Relaxed structures from a DFT study of these cases:
- Mo in place of one Ni atom 0.1 Å below the Ni/Si-terminated NiSi(010) surface; axes b < a < c
- Mo in place of one Ni atom 1.6 Å below the Ni/Si-terminated NiSi(010) surface; axes b < a < c
- Mo in place of one Ni atom 3.3 Å below the Ni/Si-terminated NiSi(010) surface; axes b < a < c
- Mo in place of one Ni atom 5.0 Å below the Ni/Si-terminated NiSi(010) surface; axes b < a < c

They can include metastable forms, forms that only their symmetry keeps from distorting, and reference structures, such as a clean host or a free molecule. Many lattices were held, and may come from another functional. Learned potentials proposed many of the starting structures, and made any amorphous part.

A slab (1 Mo, 27 Ni and 28 Si atoms), relaxed in rev-vdW-DF2 with the first 16 atoms held:
56
Lattice="7.6088 0 0 -0.6272 7.5829 0 0 0 23.6" pbc="T T F"
Ni 6.301 1.15 5.5
Ni 0.941 2.583 5.5
Si 3.208 2.787 5.5
Si 6.317 3.427 5.5
Ni 2.183 4.942 5.5
Ni 4.431 6.374 5.5
Si 6.699 6.578 5.5
Si 2.199 7.218 5.5
Si 4.782 0.365 7.181
Si 0.283 1.005 7.181
Ni 2.55 1.209 7.181
Ni 4.799 2.641 7.181
Si 0.664 4.156 7.181
Si 3.774 4.796 7.181
Ni 6.041 5 7.181
Ni 0.681 6.433 7.181
Si 3.2 2.786 8.843
Si 6.319 3.412 8.839
Si 6.689 6.585 8.834
Si 2.204 7.203 8.835
Ni 6.292 1.14 8.876
Ni 0.934 2.572 8.867
Ni 2.174 4.929 8.875
Ni 4.421 6.363 8.871
Si 4.761 0.366 10.524
Si 0.291 0.98 10.522
Ni 2.552 1.2 10.52
Ni 4.794 2.645 10.531
Si 0.645 4.152 10.529
Si 3.778 4.773 10.531
Ni 6.051 5.009 10.504
Ni 0.682 6.435 10.518
Ni 6.305 1.148 12.16
Ni 0.905 2.56 12.203
Si 3.162 2.768 12.2
Si 6.342 3.446 12.183
Ni 2.164 4.934 12.176
Ni 4.439 6.361 12.165
Si 6.714 6.608 12.217
Si 2.189 7.203 12.217
Ni 4.81 2.646 13.748
Si 4.774 0.353 13.825
Si 3.802 4.724 13.825
Ni 2.506 1.17 13.874
Si 0.692 4.179 13.89
Ni 6.072 5.03 13.857
Ni 0.667 6.458 13.928
Si 0.168 1.056 14.016
Ni 2.255 4.819 15.419
Ni 4.382 6.257 15.394
Ni 0.943 2.608 15.469
Si 6.386 3.547 15.535
Si 6.619 6.696 15.53
Si 2.33 7.165 15.524
Si 3.339 2.678 15.6
Mo 5.949 1.216 15.781

A slab (1 Mo, 27 Ni and 28 Si atoms), relaxed in rev-vdW-DF2 with the first 16 atoms held:
56
Lattice="7.6088 0 0 -0.6272 7.5829 0 0 0 23.6" pbc="T T F"
Ni 6.301 1.15 5.5
Ni 0.941 2.583 5.5
Si 3.208 2.787 5.5
Si 6.317 3.427 5.5
Ni 2.183 4.942 5.5
Ni 4.431 6.374 5.5
Si 6.699 6.578 5.5
Si 2.199 7.218 5.5
Si 4.782 0.365 7.181
Si 0.283 1.005 7.181
Ni 2.55 1.209 7.181
Ni 4.799 2.641 7.181
Si 0.664 4.156 7.181
Si 3.774 4.796 7.181
Ni 6.041 5 7.181
Ni 0.681 6.433 7.181
Si 3.192 2.788 8.831
Si 6.322 3.418 8.842
Si 6.701 6.585 8.847
Si 2.2 7.2 8.835
Ni 6.292 1.139 8.879
Ni 0.928 2.575 8.872
Ni 2.172 4.93 8.873
Ni 4.427 6.363 8.873
Si 4.732 0.358 10.521
Si 0.284 0.976 10.529
Ni 2.55 1.197 10.514
Ni 4.793 2.638 10.51
Si 0.653 4.176 10.531
Si 3.769 4.773 10.528
Ni 6.044 5.016 10.511
Ni 0.695 6.454 10.557
Ni 6.269 1.118 12.149
Ni 0.931 2.575 12.148
Si 3.204 2.737 12.184
Si 6.352 3.411 12.154
Ni 2.181 4.961 12.195
Ni 4.409 6.368 12.165
Si 6.689 6.575 12.225
Si 2.163 7.289 12.333
Ni 4.892 2.65 13.799
Si 3.813 4.712 13.776
Ni 6.08 4.959 13.84
Si 4.786 0.283 13.922
Si 0.151 1.062 13.904
Si 0.646 4.09 13.884
Ni 0.62 6.432 13.97
Mo 2.522 1.457 14.28
Ni 2.224 4.72 15.377
Ni 6.182 1.097 15.488
Ni 4.429 6.091 15.467
Ni 0.622 2.656 15.606
Si 6.605 6.635 15.566
Si 2.33 7.013 15.586
Si 6.127 3.524 15.734
Si 3.735 3.061 15.884

A slab (1 Mo, 27 Ni and 28 Si atoms), relaxed in rev-vdW-DF2 with the first 16 atoms held:
56
Lattice="7.6088 0 0 -0.6272 7.5829 0 0 0 23.6" pbc="T T F"
Ni 6.301 1.15 5.5
Ni 0.941 2.583 5.5
Si 3.208 2.787 5.5
Si 6.317 3.427 5.5
Ni 2.183 4.942 5.5
Ni 4.431 6.374 5.5
Si 6.699 6.578 5.5
Si 2.199 7.218 5.5
Si 4.782 0.365 7.181
Si 0.283 1.005 7.181
Ni 2.55 1.209 7.181
Ni 4.799 2.641 7.181
Si 0.664 4.156 7.181
Si 3.774 4.796 7.181
Ni 6.041 5 7.181
Ni 0.681 6.433 7.181
Ni 6.276 1.146 8.838
Si 3.209 2.8 8.846
Si 6.327 3.426 8.838
Si 6.684 6.577 8.828
Si 2.223 7.188 8.825
Ni 0.932 2.586 8.935
Ni 2.167 4.926 8.874
Ni 4.43 6.348 8.864
Ni 2.589 1.18 10.448
Si 4.763 0.366 10.517
Si 0.237 0.928 10.464
Ni 4.84 2.661 10.518
Si 3.789 4.786 10.526
Ni 6.043 5.021 10.523
Ni 0.669 6.437 10.516
Si 0.637 4.182 10.58
Ni 6.244 1.07 12.213
Si 6.328 3.425 12.248
Ni 2.239 4.973 12.204
Ni 4.403 6.39 12.207
Si 6.694 6.549 12.242
Si 2.146 7.277 12.236
Mo 1.014 2.403 12.262
Si 3.355 2.773 12.253
Si 0.656 4.244 13.876
Si 3.79 4.818 13.936
Ni 6.036 5.031 13.936
Si 4.82 0.345 13.981
Si 0.199 0.909 14.04
Ni 2.616 1.121 14.037
Ni 4.837 2.651 13.955
Ni 0.657 6.462 13.963
Ni 0.941 2.588 15.319
Si 3.177 2.845 15.533
Si 6.436 3.402 15.538
Ni 2.163 4.893 15.488
Ni 4.432 6.305 15.55
Ni 6.238 1.122 15.592
Si 2.322 7.129 15.605
Si 6.668 6.626 15.675

A slab (1 Mo, 27 Ni and 28 Si atoms), relaxed in rev-vdW-DF2 with the first 16 atoms held:
56
Lattice="7.6088 0 0 -0.6272 7.5829 0 0 0 23.6" pbc="T T F"
Ni 6.301 1.15 5.5
Ni 0.941 2.583 5.5
Si 3.208 2.787 5.5
Si 6.317 3.427 5.5
Ni 2.183 4.942 5.5
Ni 4.431 6.374 5.5
Si 6.699 6.578 5.5
Si 2.199 7.218 5.5
Si 4.782 0.365 7.181
Si 0.283 1.005 7.181
Ni 2.55 1.209 7.181
Ni 4.799 2.641 7.181
Si 0.664 4.156 7.181
Si 3.774 4.796 7.181
Ni 6.041 5 7.181
Ni 0.681 6.433 7.181
Ni 0.898 2.595 8.815
Si 3.233 2.849 8.784
Si 6.323 3.414 8.839
Si 6.685 6.564 8.843
Ni 6.256 1.121 8.877
Ni 2.181 4.936 8.88
Ni 4.432 6.342 8.872
Si 2.2 7.191 8.873
Si 4.761 0.345 10.567
Si 0.162 0.98 10.568
Mo 2.498 1.365 10.6
Ni 4.843 2.719 10.569
Si 0.696 4.093 10.576
Si 3.778 4.809 10.567
Ni 6.072 4.973 10.565
Ni 0.623 6.398 10.562
Ni 6.247 1.131 12.245
Si 2.212 7.139 12.233
Ni 0.889 2.621 12.343
Si 6.307 3.432 12.313
Ni 2.191 4.916 12.274
Ni 4.442 6.328 12.267
Si 6.688 6.552 12.285
Si 3.272 2.872 12.378
Ni 2.546 1.174 13.806
Si 0.253 0.979 13.927
Si 4.792 0.372 13.958
Ni 4.82 2.65 14.017
Si 0.646 4.184 13.98
Si 3.794 4.81 14.004
Ni 6.049 5.014 14.008
Ni 0.667 6.442 13.966
Ni 6.287 1.128 15.53
Ni 0.926 2.522 15.458
Ni 2.165 4.913 15.513
Ni 4.401 6.386 15.535
Si 3.15 2.79 15.578
Si 6.419 3.397 15.629
Si 6.668 6.666 15.632
Si 2.258 7.229 15.553
